Relaxed surfaces of Co3Ta4Au2 (I4/mmm)

Miller indices refer to the conventional cell with roughly a = 3.0 Å, c = 30.3 Å. A slab's termination, or an adsorbate's site, needn't be the most stable one. Unless it was free, the lattice is the bulk crystal's, which may come from another functional.

A (001) slab (2 Au, 3 Co and 4 Ta atoms, net moment 5.7 μB), relaxed in r2SCAN with the first 3 atoms held:
9
Lattice="2.8925 0 0 0 2.8925 0 0 0 29.2825" pbc="T T F"
Au 1.446 1.446 12.926
Ta 0 0 15.058
Co 1.446 1.446 16.718
Ta 0 0 7.514
Co 1.446 1.446 9.092
Ta 0 0 10.821
Co 0 0 18.041
Ta 1.446 1.446 19.684
Au 0 0 21.705

A (001) slab (2 Au, 3 Co and 4 Ta atoms, net moment 5.4 μB), relaxed in r2SCAN with the first 3 atoms held:
9
Lattice="2.8925 0 0 0 2.8925 0 0 0 29.2693" pbc="T T F"
Ta 1.446 1.446 12.092
Au 0 0 14.224
Ta 1.446 1.446 16.343
Ta 0 0 7.498
Co 1.446 1.446 9.079
Co 0 0 10.438
Co 0 0 18.037
Ta 1.446 1.446 19.691
Au 0 0 21.709

A (001) slab with F added as an adsorbate (10 Au, 15 Co, 1 F and 20 Ta atoms, net moment 28.1 μB), relaxed in r2SCAN with the first 25 atoms held:
46
Lattice="2.8925 5.7849 0 -5.7849 2.8925 0 0 0 29.2825" pbc="T T F"
Au 0 0 6.328
Au -2.892 2.892 6.328
Au 0 2.892 6.328
Au -2.892 5.785 6.328
Au 0 5.785 6.328
Ta -1.446 1.446 8.35
Ta -4.339 4.339 8.35
Ta -1.446 4.339 8.35
Ta 1.446 4.339 8.35
Ta -1.446 7.231 8.35
Co 0 0 9.992
Co -2.892 2.892 9.992
Co 0 2.892 9.992
Co -2.892 5.785 9.992
Co 0 5.785 9.992
Co -1.446 1.446 11.315
Co -4.339 4.339 11.315
Co -1.446 4.339 11.315
Co 1.446 4.339 11.315
Co -1.446 7.231 11.315
Ta 0 0 12.974
Ta -2.892 2.892 12.974
Ta 0 2.892 12.974
Ta -2.892 5.785 12.974
Ta 0 5.785 12.974
Au -1.444 1.447 15.119
Au -4.341 4.338 15.119
Au -1.444 4.338 15.115
Au 1.446 4.339 15.115
Au -1.449 7.232 15.115
Ta -2.892 2.892 17.212
Ta -0.003 2.898 17.235
Ta -2.898 5.776 17.214
Ta 0.005 5.794 17.214
Ta -2.889 8.672 17.235
Co -1.424 4.34 18.948
Co -1.469 7.23 18.948
Co -1.42 1.441 18.976
Co -4.364 4.344 18.976
Co 1.446 4.339 18.968
Ta -2.892 2.892 20.441
Ta -2.879 5.803 20.504
Ta -0.014 5.766 20.504
Ta -0.01 0.008 20.614
Ta 0.01 2.885 20.614
F 0 1.446 22.162

A (001) slab (10 Au, 15 Co and 20 Ta atoms, net moment 28.4 μB), relaxed in r2SCAN with the first 25 atoms held:
45
Lattice="2.8925 5.7849 0 -5.7849 2.8925 0 0 0 29.2825" pbc="T T F"
Au 0 0 6.328
Au -2.892 2.892 6.328
Au 0 2.892 6.328
Au -2.892 5.785 6.328
Au 0 5.785 6.328
Ta -1.446 1.446 8.35
Ta -4.339 4.339 8.35
Ta -1.446 4.339 8.35
Ta 1.446 4.339 8.35
Ta -1.446 7.231 8.35
Co 0 0 9.992
Co -2.892 2.892 9.992
Co 0 2.892 9.992
Co -2.892 5.785 9.992
Co 0 5.785 9.992
Co -1.446 1.446 11.315
Co -4.339 4.339 11.315
Co -1.446 4.339 11.315
Co 1.446 4.339 11.315
Co -1.446 7.231 11.315
Ta 0 0 12.974
Ta -2.892 2.892 12.974
Ta 0 2.892 12.974
Ta -2.892 5.785 12.974
Ta 0 5.785 12.974
Au -1.446 1.445 15.114
Au -4.338 4.34 15.114
Au -1.446 4.338 15.114
Au 1.446 4.339 15.114
Au -1.447 7.232 15.114
Ta -5.784 2.892 17.221
Ta -2.892 2.892 17.219
Ta -0.001 2.893 17.221
Ta -2.891 5.783 17.219
Ta -0.001 5.787 17.219
Co 1.446 4.339 18.949
Co -1.445 1.447 18.954
Co -4.34 4.338 18.954
Co -1.446 4.338 18.956
Co -1.447 7.232 18.956
Ta -2.892 2.892 20.524
Ta 0.005 2.892 20.534
Ta -2.895 5.788 20.528
Ta 0.002 5.782 20.528
Ta 2.888 5.786 20.534
